Relaxed crystal structures

Gd2MgHg (Fm-3m), relaxed in r2SCAN:
{"group": "Fm-3m", "cell": {"a": 7.529}, "sites": [["Gd", "8c", 0.25, 0.25, 0.25], ["Mg", "4a", 0, 0, 0], ["Hg", "4b", 0.5, 0.5, 0.5]]}

Na2HgSn (P63/mmc), relaxed in r2SCAN:
{"group": "P6_3/mmc", "cell": {"a": 4.99, "c": 10.078}, "sites": [["Na", "4f", "1/3", "2/3", 0.5844], ["Hg", "2b", 0, 0, 0.25], ["Sn", "2c", "1/3", "2/3", 0.25]]}
